Relaxed structures from a DFT study of interstitial Te inside the layer in free-standing monolayer 2H-WTe2

They can include metastable forms and reference structures, such as a clean host or a free molecule. Learned potentials proposed many of the starting structures, and made any amorphous part.

A slab (Te73W36, charge -2, net moment 4 μB), relaxed in HSE06:
109
Lattice="21.1208 0 0 -10.5604 18.2912 0 0 0 20" pbc="T T F"
Te 8.44 17.068 7.612
Te -1.775 5.226 8.11
Te 1.748 5.299 8.091
Te -6.923 14.141 8.11
Te -5.098 17.156 8.091
Te 7.01 1.975 8.242
Te 10.549 2.033 8.211
Te 14.072 2.038 8.194
Te -0.035 2.285 8.234
Te 5.215 5.084 8.241
Te 8.768 5.062 8.206
Te 12.315 5.079 8.228
Te 15.848 5.106 8.195
Te 7.035 8.119 8.211
Te 10.555 8.126 8.228
Te 14.07 8.123 8.192
Te -3.535 8.157 8.214
Te -0.008 8.203 8.233
Te 3.528 8.197 8.187
Te -5.264 11.152 8.215
Te -1.746 11.186 8.174
Te 1.755 11.203 8.2
Te 5.256 11.165 8.198
Te 8.8 11.167 8.193
Te 12.345 11.172 8.195
Te 6.954 14.137 8.197
Te -3.461 14.183 8.233
Te 0.019 14.209 8.2
Te 3.492 14.21 8.193
Te -8.6 17.119 8.234
Te -1.698 17.249 8.187
Te 5.159 17.244 8.198
Te 1.736 17.261 8.197
Te 3.406 1.967 8.295
Te 17.608 1.939 8.357
Te 10.483 14.279 8.356
W 13.996 0.017 10.004
W 1.446 0.835 10.001
W 5.246 3.029 10.004
W 8.786 3.035 10.004
W 12.319 3.029 10.004
W 15.763 3.108 10.003
W -1.818 3.367 10.003
W 1.722 3.482 10.003
W -3.502 6.127 10.004
W 7.021 6.091 10.004
W 10.527 6.077 10.004
W 14.095 6.118 10.004
W -0.01 6.151 10.004
W 3.432 6.209 10.004
W 12.346 9.148 10.004
W 15.814 9.13 10.004
W -1.785 9.21 10.004
W 1.79 9.202 10.004
W 5.277 9.155 10.005
W 8.782 9.154 10.004
W -3.477 12.142 10.004
W 7.014 12.113 10.004
W 10.572 12.097 10.004
W -7.006 12.196 10.004
W -0.011 12.187 10.004
W 3.507 12.197 10.004
W -8.554 15.033 10.003
W -5.239 15.207 10.003
W -1.697 15.241 10.004
W 1.756 15.23 10.004
W 5.221 15.208 10.004
W 8.504 15.403 10.003
Te 9.685 17.786 9.997
W -6.685 18.042 10.003
W 7.032 17.953 10.003
W -3.468 18.159 10.004
W 0.007 18.283 10.004
Te 17.608 1.939 11.649
Te 10.484 14.279 11.649
Te 3.405 1.966 11.711
Te 7.01 1.975 11.766
Te 10.549 2.033 11.797
Te 14.072 2.038 11.814
Te -0.036 2.282 11.77
Te 5.215 5.084 11.767
Te 8.768 5.062 11.803
Te 12.315 5.079 11.78
Te 15.849 5.106 11.813
Te 7.035 8.119 11.798
Te 10.556 8.126 11.78
Te 14.07 8.123 11.816
Te -3.535 8.157 11.793
Te -0.008 8.202 11.775
Te 3.528 8.196 11.822
Te -5.264 11.152 11.793
Te -1.746 11.186 11.835
Te 1.754 11.203 11.809
Te 5.256 11.165 11.811
Te 8.801 11.167 11.815
Te 12.345 11.173 11.812
Te 6.955 14.138 11.811
Te -3.461 14.183 11.775
Te 0.019 14.209 11.808
Te 3.493 14.211 11.815
Te -8.603 17.119 11.77
Te -1.698 17.249 11.821
Te 5.161 17.245 11.81
Te 1.737 17.261 11.812
Te -1.775 5.225 11.896
Te 1.748 5.298 11.916
Te -6.924 14.142 11.897
Te -5.099 17.156 11.916
Te 8.449 17.073 12.388

A slab (Te73W36), relaxed in r2SCAN+rVV10:
109
Lattice="21.2283 0 0 -10.6142 18.3843 0 0 0 20" pbc="T T F"
Te 7.077 2.04 7.005
Te 10.612 2.041 7.005
Te 0.004 2.063 6.973
Te 17.686 2.064 6.972
Te 1.773 5.114 7.002
Te 5.308 5.106 7.005
Te 12.381 5.107 7.005
Te 15.917 5.114 7.001
Te -3.536 8.173 7.008
Te 0.001 8.173 7.008
Te 7.077 8.17 7.005
Te 10.614 8.17 7.005
Te -5.304 11.234 7.008
Te 1.77 11.236 7.008
Te 5.306 11.23 7.002
Te 12.388 11.229 7.002
Te -3.536 14.295 7.008
Te 0.002 14.296 7.008
Te 7.064 14.289 6.973
Te 10.629 14.288 6.972
Te -8.827 17.357 6.972
Te -5.299 17.36 7.002
Te 1.762 17.362 7.002
Te 5.289 17.359 6.972
Te 3.533 2.038 7.07
Te 14.157 2.04 7.07
Te -1.768 5.101 7.077
Te 8.844 5.106 7.055
Te 3.538 8.172 7.059
Te 14.154 8.172 7.059
Te -1.767 11.234 7.062
Te 8.847 11.243 7.07
Te -7.082 14.302 7.077
Te 3.548 14.303 7.078
Te -1.768 17.358 7.059
Te 8.845 17.367 7.135
W 7.042 0.018 8.822
W 10.649 0.019 8.822
W 0.137 0.08 8.808
W 17.554 0.081 8.808
W 8.844 3.024 8.821
W 19.459 2.985 8.82
W 1.709 3.094 8.818
W 5.346 3.085 8.82
W 12.342 3.086 8.82
W 15.981 3.095 8.817
W 3.539 6.088 8.822
W 7.043 6.147 8.821
W 10.646 6.147 8.821
W 14.151 6.088 8.822
W 0.049 6.153 8.823
W 17.643 6.153 8.823
W 8.846 9.148 8.82
W -5.27 9.213 8.825
W -1.768 9.152 8.826
W 1.735 9.214 8.825
W 5.344 9.213 8.822
W 12.348 9.212 8.822
W 3.544 12.203 8.824
W 14.15 12.202 8.823
W -3.571 12.274 8.826
W 0.037 12.275 8.826
W 7.022 12.296 8.818
W 10.671 12.296 8.818
W 8.847 15.168 8.808
W -5.261 15.347 8.824
W -1.767 15.275 8.825
W 1.726 15.349 8.824
W 5.38 15.364 8.821
W 12.313 15.361 8.82
W -7.08 18.315 8.818
W 3.543 18.318 8.818
Te 8.845 17.367 10.39
Te 3.531 2.037 10.569
Te 7.076 2.042 10.637
Te 10.613 2.043 10.637
Te 14.158 2.04 10.568
Te -1.769 5.096 10.569
Te 1.774 5.108 10.642
Te 5.308 5.105 10.637
Te 8.844 5.106 10.588
Te 12.381 5.106 10.637
Te 15.917 5.109 10.641
Te -3.537 8.171 10.642
Te 0.002 8.171 10.642
Te 3.541 8.171 10.587
Te 7.078 8.17 10.637
Te 10.613 8.17 10.637
Te 14.151 8.17 10.587
Te -5.306 11.234 10.642
Te -1.767 11.234 10.591
Te 1.772 11.235 10.643
Te 5.311 11.232 10.642
Te 8.847 11.244 10.568
Te 12.383 11.231 10.641
Te -7.087 14.304 10.57
Te -3.537 14.297 10.642
Te 0.003 14.297 10.642
Te 3.552 14.306 10.57
Te -5.304 17.363 10.642
Te -1.768 17.361 10.587
Te 1.767 17.365 10.642
Te 0.006 2.051 10.662
Te 17.684 2.052 10.662
Te 7.076 14.294 10.662
Te 10.617 14.293 10.662
Te -8.836 17.365 10.662
Te 5.299 17.367 10.663
Te 8.845 17.362 13.028

A slab (Te73W36), relaxed in HSE06:
109
Lattice="21.1208 0 0 -10.5604 18.2912 0 0 0 20" pbc="T T F"
Te 0.005 2.049 6.973
Te 7.04 2.033 7.001
Te 10.56 2.033 7
Te 17.597 2.048 6.973
Te 1.762 5.088 6.996
Te 5.28 5.082 7.001
Te 12.32 5.082 7
Te 15.838 5.089 6.996
Te -3.519 8.132 7.002
Te -0.002 8.132 7.003
Te 7.04 8.13 7
Te 10.56 8.13 7
Te -5.278 11.179 7.003
Te 1.758 11.179 7.003
Te 5.275 11.174 6.997
Te 12.325 11.173 6.996
Te -3.519 14.225 7.003
Te -0.001 14.225 7.003
Te 7.028 14.215 6.974
Te 10.572 14.215 6.972
Te -8.784 17.271 6.974
Te -5.273 17.274 6.997
Te 1.753 17.274 6.998
Te 5.264 17.271 6.974
Te 3.513 2.029 7.084
Te 14.087 2.029 7.083
Te -1.76 5.072 7.089
Te 8.8 5.082 7.068
Te 3.518 8.131 7.073
Te 14.082 8.131 7.072
Te -1.76 11.179 7.074
Te 8.8 11.187 7.084
Te -7.048 14.232 7.09
Te 3.528 14.232 7.091
Te -1.76 17.274 7.073
Te 8.8 17.275 7.148
W 6.993 0.028 8.821
W 10.607 0.029 8.821
W 0.139 0.081 8.812
W 17.462 0.08 8.813
W 8.801 2.997 8.82
W 19.36 2.955 8.821
W 1.689 3.088 8.818
W 5.33 3.078 8.819
W 12.269 3.078 8.819
W 15.912 3.088 8.818
W 3.52 6.043 8.821
W 14.08 6.043 8.82
W 0.059 6.128 8.822
W 6.995 6.125 8.82
W 10.605 6.124 8.819
W 17.542 6.129 8.822
W -1.761 9.092 8.824
W 8.8 9.088 8.819
W -5.232 9.174 8.823
W 1.711 9.175 8.824
W 5.328 9.174 8.821
W 12.272 9.174 8.82
W 3.522 12.129 8.823
W 14.078 12.128 8.822
W -3.567 12.221 8.824
W 0.046 12.222 8.825
W 6.971 12.238 8.818
W 10.63 12.238 8.818
W 8.801 15.082 8.812
W -1.76 15.187 8.824
W -5.224 15.279 8.823
W 1.704 15.278 8.824
W 5.362 15.29 8.822
W 12.239 15.29 8.821
W -7.042 18.211 8.818
W 3.523 18.212 8.819
Te 8.8 17.275 10.392
Te 3.513 2.029 10.555
Te 7.04 2.034 10.64
Te 10.561 2.035 10.64
Te 14.088 2.03 10.555
Te -1.76 5.069 10.555
Te 1.763 5.084 10.646
Te 5.281 5.081 10.64
Te 8.8 5.082 10.572
Te 12.319 5.081 10.639
Te 15.837 5.084 10.644
Te -3.52 8.13 10.644
Te -0.001 8.13 10.644
Te 3.52 8.13 10.571
Te 7.041 8.13 10.64
Te 10.559 8.13 10.64
Te 14.08 8.13 10.571
Te -5.28 11.179 10.644
Te -1.76 11.178 10.576
Te 1.759 11.179 10.645
Te 5.279 11.175 10.646
Te 8.801 11.187 10.554
Te 12.321 11.175 10.645
Te -7.051 14.233 10.556
Te -3.521 14.226 10.644
Te 0 14.227 10.645
Te 3.53 14.234 10.557
Te -5.276 17.277 10.646
Te -1.76 17.276 10.572
Te 1.756 17.278 10.645
Te 0.006 2.04 10.664
Te 17.594 2.041 10.664
Te 7.037 14.218 10.665
Te 10.563 14.217 10.665
Te -8.791 17.277 10.664
Te 5.27 17.278 10.666
Te 8.801 17.269 13.028

A slab (Te73W36, charge +2), relaxed in HSE06:
109
Lattice="21.1208 0 0 -10.5604 18.2912 0 0 0 20" pbc="T T F"
Te 8.381 17.035 7.724
Te -1.756 5.198 8.13
Te 1.779 5.286 8.092
Te -6.938 14.172 8.129
Te -5.094 17.189 8.092
Te 7.034 2.023 8.206
Te 10.563 2.042 8.208
Te 14.064 2.037 8.161
Te -0.009 2.274 8.199
Te 5.269 5.082 8.208
Te 8.794 5.077 8.199
Te 12.318 5.082 8.208
Te 15.841 5.081 8.226
Te -3.538 8.149 8.205
Te 7.05 8.127 8.205
Te 10.56 8.127 8.21
Te 14.069 8.123 8.174
Te -0.012 8.189 8.218
Te 3.542 8.171 8.189
Te -5.273 11.153 8.208
Te -1.755 11.181 8.169
Te 1.75 11.185 8.199
Te 5.258 11.164 8.2
Te 8.796 11.162 8.162
Te 12.32 11.179 8.224
Te 6.944 14.142 8.216
Te -3.476 14.188 8.216
Te 0 14.215 8.202
Te 3.465 14.195 8.162
Te -8.597 17.146 8.199
Te 5.158 17.234 8.219
Te -1.714 17.274 8.19
Te 1.736 17.264 8.197
Te 3.445 1.989 8.283
Te 17.623 2.005 8.28
Te 10.547 14.26 8.282
W 10.567 0.001 10.001
W 14.011 0.045 10
W 1.471 0.85 10.001
W 5.274 3.045 10.001
W 8.79 3.046 10.001
W 12.343 3.04 10
W 15.784 3.018 10
W -1.799 3.28 10
W 1.73 3.464 10.001
W -3.48 6.113 10
W 0.003 6.133 10
W 3.513 6.15 10.001
W 7.034 6.092 10.001
W 10.548 6.088 10.001
W 14.072 6.124 10
W 5.286 9.15 10.001
W 12.341 9.128 10
W 15.803 9.122 10
W -1.787 9.196 10
W 1.784 9.167 10.001
W 8.801 9.17 10
W -3.489 12.149 10
W 7.046 12.116 10
W -7.011 12.222 10
W -0.02 12.181 10.001
W 3.499 12.209 10
W 10.507 12.157 10
W -8.617 15.093 10
W -5.248 15.227 10
W 1.764 15.221 10.001
W 5.174 15.179 10
W -1.733 15.253 10.001
W 8.624 15.316 9.999
Te 9.707 17.798 10
W -6.698 18.057 10.001
W 7.017 18.107 9.999
W -3.479 18.261 10.001
Te 3.444 1.989 11.717
Te 17.623 2.005 11.72
Te 10.546 14.26 11.718
Te 7.034 2.023 11.795
Te 10.563 2.042 11.794
Te 14.065 2.036 11.839
Te -0.01 2.274 11.801
Te 5.269 5.082 11.794
Te 8.794 5.077 11.803
Te 12.319 5.082 11.793
Te 15.841 5.08 11.774
Te -3.538 8.148 11.795
Te 7.05 8.127 11.796
Te 10.56 8.128 11.791
Te 14.069 8.123 11.826
Te -0.012 8.188 11.783
Te 3.542 8.171 11.812
Te -5.273 11.153 11.793
Te -1.755 11.181 11.832
Te 1.75 11.185 11.802
Te 5.258 11.165 11.801
Te 8.796 11.163 11.839
Te 12.32 11.179 11.776
Te 6.945 14.142 11.783
Te -3.476 14.188 11.785
Te 0.001 14.215 11.799
Te 3.466 14.196 11.839
Te -8.599 17.146 11.801
Te 5.159 17.235 11.78
Te -1.714 17.274 11.812
Te 1.737 17.264 11.804
Te -1.756 5.197 11.87
Te 1.779 5.286 11.909
Te -6.938 14.171 11.871
Te -5.094 17.189 11.909
Te 8.381 17.035 12.276

A slab (Te73W36, charge +1, net moment 1 μB), relaxed in HSE06:
109
Lattice="21.1208 0 0 -10.5604 18.2912 0 0 0 20" pbc="T T F"
Te 8.395 16.987 7.707
Te -1.76 5.223 8.111
Te 1.774 5.3 8.102
Te -6.947 14.174 8.139
Te -5.105 17.193 8.091
Te 7.031 2.021 8.217
Te 10.564 2.04 8.192
Te 14.082 2.038 8.171
Te -0.014 2.284 8.205
Te 5.259 5.078 8.202
Te 8.794 5.073 8.198
Te 12.329 5.077 8.227
Te 15.859 5.082 8.204
Te 7.045 8.122 8.22
Te 10.56 8.12 8.196
Te 14.073 8.12 8.179
Te -3.54 8.16 8.22
Te -0.013 8.202 8.205
Te 3.535 8.176 8.186
Te -5.274 11.16 8.191
Te -1.759 11.19 8.169
Te 1.745 11.192 8.212
Te 5.253 11.158 8.181
Te 8.793 11.153 8.162
Te 12.319 11.174 8.241
Te 6.938 14.135 8.249
Te -3.48 14.192 8.225
Te -0.005 14.219 8.186
Te 3.459 14.189 8.159
Te -8.612 17.141 8.208
Te 5.151 17.22 8.182
Te -1.716 17.274 8.187
Te 1.74 17.264 8.218
Te 3.433 1.991 8.283
Te 17.638 1.957 8.328
Te 10.546 14.244 8.259
W 10.553 0.017 9.999
W 14.05 0.032 9.999
W 1.452 0.847 9.999
W 5.26 3.047 9.999
W 8.806 3.043 9.999
W 12.332 3.015 9.999
W 15.784 3.053 10
W -1.782 3.345 10
W 1.723 3.459 9.999
W -3.49 6.114 10
W 7.027 6.072 9.999
W 10.539 6.098 9.999
W 14.108 6.119 10
W -0.001 6.171 10
W 3.519 6.163 9.999
W 12.329 9.106 10
W -1.771 9.207 10
W 1.773 9.164 9.999
W 5.27 9.163 9.999
W 8.819 9.161 10
W 15.794 9.152 10
W -3.502 12.143 9.999
W 7.028 12.077 10
W -6.992 12.218 10
W -0.034 12.205 9.999
W 3.517 12.206 9.999
W 10.493 12.169 10
W -8.654 15.076 9.999
W -5.254 15.237 9.999
W 1.75 15.198 9.999
W 5.143 15.202 9.999
W -1.721 15.255 9.999
W 8.663 15.308 10
Te 9.675 17.819 10.001
W 6.989 18.009 10
W -6.711 18.066 9.999
W -3.482 18.247 9.998
Te 3.433 1.991 11.715
Te 17.638 1.958 11.671
Te 10.546 14.243 11.741
Te 7.032 2.021 11.78
Te 10.563 2.04 11.806
Te 14.081 2.038 11.828
Te -0.014 2.285 11.794
Te 5.26 5.077 11.796
Te 8.794 5.072 11.8
Te 12.328 5.076 11.772
Te 15.859 5.082 11.796
Te 7.045 8.122 11.778
Te 10.56 8.12 11.803
Te 14.073 8.12 11.821
Te -3.54 8.16 11.78
Te -0.013 8.202 11.794
Te 3.535 8.176 11.812
Te -5.274 11.16 11.808
Te -1.759 11.19 11.83
Te 1.746 11.192 11.786
Te 5.252 11.158 11.817
Te 8.792 11.152 11.837
Te 12.319 11.174 11.759
Te 6.937 14.135 11.75
Te -3.479 14.192 11.773
Te -0.005 14.22 11.812
Te 3.459 14.19 11.839
Te -8.61 17.141 11.791
Te 5.15 17.219 11.817
Te -1.716 17.274 11.811
Te 1.739 17.264 11.78
Te -1.76 5.223 11.888
Te 1.775 5.3 11.896
Te -6.947 14.174 11.86
Te -5.104 17.193 11.907
Te 8.395 16.986 12.293

A slab (Te73W36), relaxed in HSE06:
109
Lattice="21.1208 0 0 -10.5604 18.2912 0 0 0 20" pbc="T T F"
Te 8.365 17.025 7.695
Te -1.774 5.2 8.119
Te 1.774 5.291 8.102
Te -6.943 14.154 8.118
Te -5.091 17.182 8.102
Te 7.021 2.007 8.221
Te 10.555 2.037 8.208
Te 14.071 2.04 8.173
Te -0.018 2.285 8.215
Te 5.248 5.077 8.221
Te 8.784 5.072 8.2
Te 12.317 5.079 8.214
Te 15.852 5.082 8.225
Te 7.041 8.123 8.208
Te 10.556 8.128 8.215
Te 14.069 8.123 8.181
Te -3.534 8.156 8.206
Te -0.013 8.185 8.232
Te 3.533 8.182 8.178
Te -5.264 11.152 8.206
Te -1.75 11.184 8.16
Te 1.746 11.188 8.199
Te 5.254 11.162 8.202
Te 8.801 11.166 8.173
Te 12.326 11.188 8.225
Te 6.928 14.136 8.212
Te -3.478 14.187 8.232
Te 0.001 14.21 8.199
Te 3.459 14.192 8.162
Te -8.59 17.133 8.216
Te 5.146 17.225 8.212
Te -1.708 17.26 8.178
Te 1.733 17.261 8.201
Te 3.433 1.982 8.279
Te 17.63 1.974 8.298
Te 10.522 14.282 8.298
W 14.01 0.035 10
W 1.445 0.835 10.001
W 5.244 3.028 10
W 8.788 3.044 10
W 12.332 3.033 10
W 15.791 3.03 10
W -1.796 3.304 10
W 1.744 3.443 10.001
W -3.477 6.129 10
W -0.014 6.125 10
W 7.03 6.089 10
W 10.54 6.085 10
W 14.077 6.119 10
W 3.491 6.188 10
W 5.272 9.146 10
W 12.338 9.132 10
W 15.808 9.126 10
W -1.79 9.213 10
W 1.792 9.178 10
W 8.792 9.164 10
W -3.477 12.135 10
W 7.034 12.116 10
W -6.991 12.216 10
W -0.025 12.18 10
W 3.493 12.208 10
W 10.519 12.161 10
W -8.595 15.082 10
W -5.264 15.216 10
W 1.759 15.213 10
W 5.16 15.174 9.999
W -1.715 15.254 10
W 8.579 15.325 9.999
Te 9.683 17.784 10.001
W -6.706 18.08 10.001
W 7.001 18.061 9.999
W -3.456 18.221 10
W -0.004 18.285 10
Te 3.433 1.982 11.722
Te 17.63 1.973 11.702
Te 10.522 14.282 11.701
Te 7.021 2.007 11.779
Te 10.555 2.036 11.791
Te 14.071 2.04 11.827
Te -0.018 2.286 11.787
Te 5.248 5.078 11.779
Te 8.784 5.072 11.8
Te 12.317 5.079 11.785
Te 15.852 5.082 11.775
Te 7.041 8.123 11.792
Te 10.556 8.128 11.785
Te 14.069 8.123 11.818
Te -3.534 8.156 11.793
Te -0.013 8.186 11.769
Te 3.533 8.182 11.822
Te -5.264 11.152 11.793
Te -1.75 11.184 11.84
Te 1.746 11.188 11.801
Te 5.254 11.162 11.798
Te 8.801 11.166 11.827
Te 12.326 11.188 11.775
Te 6.929 14.136 11.787
Te -3.478 14.187 11.768
Te 0.001 14.21 11.801
Te 3.459 14.192 11.837
Te -8.589 17.132 11.785
Te 5.147 17.225 11.786
Te -1.708 17.26 11.822
Te 1.733 17.261 11.798
Te -1.774 5.201 11.881
Te 1.774 5.292 11.899
Te -6.942 14.154 11.882
Te -5.09 17.182 11.899
Te 8.364 17.025 12.305

A slab (Te73W36, charge -1, net moment 1 μB), relaxed in HSE06:
109
Lattice="21.1208 0 0 -10.5604 18.2912 0 0 0 20" pbc="T T F"
Te 8.359 17.022 7.694
Te -1.774 5.233 8.093
Te 1.759 5.302 8.099
Te -6.915 14.139 8.093
Te -5.089 17.165 8.099
Te 7.015 1.981 8.243
Te 10.554 2.038 8.209
Te 14.078 2.046 8.169
Te -0.028 2.294 8.234
Te 5.222 5.085 8.242
Te 8.773 5.065 8.196
Te 12.315 5.078 8.224
Te 15.854 5.093 8.221
Te 7.041 8.122 8.21
Te 10.555 8.127 8.223
Te 14.071 8.124 8.181
Te -3.533 8.164 8.209
Te -0.004 8.2 8.24
Te 3.532 8.199 8.166
Te -5.257 11.15 8.208
Te -1.745 11.187 8.163
Te 1.75 11.198 8.196
Te 5.261 11.164 8.215
Te 8.81 11.169 8.169
Te 12.337 11.185 8.222
Te 6.925 14.135 8.206
Te -3.461 14.188 8.241
Te 0.012 14.209 8.196
Te 3.463 14.194 8.159
Te -8.586 17.12 8.235
Te 5.144 17.222 8.206
Te -1.694 17.251 8.166
Te 1.738 17.265 8.216
Te 3.412 1.97 8.282
Te 17.639 1.972 8.326
Te 10.526 14.291 8.326
W 14.026 0.046 10.001
W 1.443 0.833 10.001
W 5.23 3.02 10.001
W 8.793 3.045 10.001
W 12.336 3.024 10.001
W 15.781 3.049 10
W -1.806 3.384 10
W 1.746 3.465 10.001
W -3.477 6.138 10.001
W -0.024 6.135 10.001
W 7.033 6.092 10.001
W 10.525 6.078 10.001
W 14.083 6.125 10.001
W 3.445 6.231 10.001
W 5.27 9.137 10.001
W 12.345 9.134 10.001
W 15.81 9.129 10.001
W -1.787 9.219 10.001
W 1.812 9.199 10.001
W 8.787 9.172 10.001
W -3.47 12.134 10.002
W 7.051 12.124 10.001
W 10.529 12.144 10.001
W -6.983 12.212 10.001
W -0.017 12.185 10.002
W 3.489 12.219 10.001
W -8.532 15.035 10
W -5.26 15.205 10.001
W 1.766 15.203 10.001
W 5.159 15.173 10
W -1.687 15.261 10.002
W 8.554 15.332 9.999
Te 9.683 17.785 10.001
W 6.994 18.035 9.999
W -6.686 18.072 10.001
W -3.441 18.16 10.001
W -0.012 18.288 10.001
Te 3.411 1.971 11.72
Te 17.639 1.971 11.674
Te 10.525 14.292 11.674
Te 7.015 1.981 11.76
Te 10.554 2.038 11.793
Te 14.078 2.046 11.832
Te -0.028 2.294 11.766
Te 5.222 5.085 11.76
Te 8.773 5.065 11.806
Te 12.315 5.078 11.778
Te 15.854 5.092 11.781
Te 7.041 8.122 11.793
Te 10.555 8.127 11.779
Te 14.071 8.124 11.821
Te -3.533 8.163 11.794
Te -0.004 8.2 11.762
Te 3.532 8.198 11.836
Te -5.258 11.15 11.794
Te -1.745 11.187 11.84
Te 1.751 11.198 11.806
Te 5.261 11.165 11.786
Te 8.81 11.17 11.832
Te 12.336 11.185 11.78
Te 6.927 14.136 11.793
Te -3.461 14.189 11.762
Te 0.012 14.209 11.807
Te 3.464 14.194 11.842
Te -8.587 17.12 11.766
Te 5.145 17.223 11.793
Te -1.694 17.251 11.837
Te 1.739 17.266 11.786
Te -1.774 5.232 11.908
Te 1.759 5.301 11.903
Te -6.916 14.14 11.909
Te -5.089 17.165 11.903
Te 8.358 17.021 12.306

A slab (Te73W36, charge -1, net moment 1 μB), relaxed in HSE06:
109
Lattice="21.1208 0 0 -10.5604 18.2912 0 0 0 20" pbc="T T F"
Te 8.435 17.06 7.614
Te -1.759 5.215 8.118
Te 1.776 5.284 8.1
Te -6.922 14.156 8.118
Te -5.095 17.183 8.101
Te 7.028 2.016 8.211
Te 10.564 2.04 8.206
Te 14.081 2.038 8.197
Te -0.03 2.267 8.211
Te 5.262 5.075 8.212
Te 8.8 5.077 8.207
Te 12.337 5.086 8.216
Te 15.863 5.108 8.186
Te 7.052 8.124 8.205
Te 10.576 8.136 8.217
Te 14.085 8.129 8.189
Te -3.522 8.156 8.208
Te -0.002 8.195 8.213
Te 3.543 8.176 8.2
Te -5.256 11.159 8.21
Te -1.742 11.186 8.174
Te 1.759 11.192 8.197
Te 5.26 11.161 8.183
Te 8.808 11.17 8.194
Te 12.355 11.179 8.186
Te 6.949 14.133 8.191
Te -3.462 14.188 8.211
Te 0.014 14.214 8.199
Te 3.487 14.204 8.194
Te -8.612 17.129 8.21
Te 5.153 17.237 8.192
Te -1.707 17.267 8.2
Te 1.735 17.261 8.181
Te 3.431 1.978 8.291
Te 10.486 14.277 8.35
Te 17.612 1.933 8.351
W 10.584 -0.001 10
W 13.989 0.006 10
W 1.438 0.828 9.999
W 5.265 3.037 9.999
W 8.791 3.039 9.999
W 12.327 3.044 9.999
W 15.779 3.116 10
W -1.794 3.335 9.999
W 1.717 3.443 9.999
W -3.49 6.125 9.999
W 7.031 6.09 9.999
W 10.562 6.094 9.999
W 14.111 6.119 9.999
W 0.013 6.161 9.999
W 3.511 6.153 9.999
W 8.8 9.15 9.999
W 15.83 9.136 9.999
W -1.767 9.199 9.999
W 1.778 9.181 9.999
W 5.295 9.161 9.999
W 12.357 9.158 9.999
W 7.009 12.11 10
W 10.587 12.101 10
W -7.002 12.201 9.999
W -3.475 12.159 9.999
W -0.005 12.188 10
W 3.515 12.182 10
W -8.566 15.068 9.999
W -5.216 15.216 9.999
W -1.72 15.236 9.999
W 1.75 15.241 10
W 5.219 15.204 10
W 8.503 15.391 10
Te 9.673 17.776 10
W 7.024 17.947 10
W -6.719 18.052 9.999
W -3.474 18.252 9.999
Te 17.612 1.933 11.648
Te 10.487 14.277 11.65
Te 3.432 1.978 11.706
Te 7.028 2.016 11.787
Te 10.564 2.041 11.793
Te 14.081 2.038 11.803
Te -0.03 2.267 11.787
Te 5.262 5.075 11.786
Te 8.8 5.077 11.791
Te 12.337 5.086 11.783
Te 15.863 5.108 11.812
Te 7.052 8.123 11.794
Te 10.576 8.136 11.781
Te 14.085 8.129 11.809
Te -3.522 8.156 11.79
Te -0.002 8.195 11.786
Te 3.543 8.175 11.799
Te -5.256 11.159 11.789
Te -1.742 11.186 11.825
Te 1.759 11.191 11.802
Te 5.26 11.16 11.816
Te 8.809 11.169 11.805
Te 12.356 11.179 11.813
Te 6.95 14.133 11.809
Te -3.462 14.188 11.788
Te 0.013 14.214 11.801
Te 3.487 14.204 11.807
Te -8.612 17.129 11.788
Te 5.154 17.237 11.809
Te -1.708 17.267 11.798
Te 1.735 17.261 11.819
Te -1.759 5.215 11.881
Te 1.776 5.284 11.898
Te -6.921 14.156 11.88
Te -5.095 17.183 11.897
Te 8.435 17.06 12.386
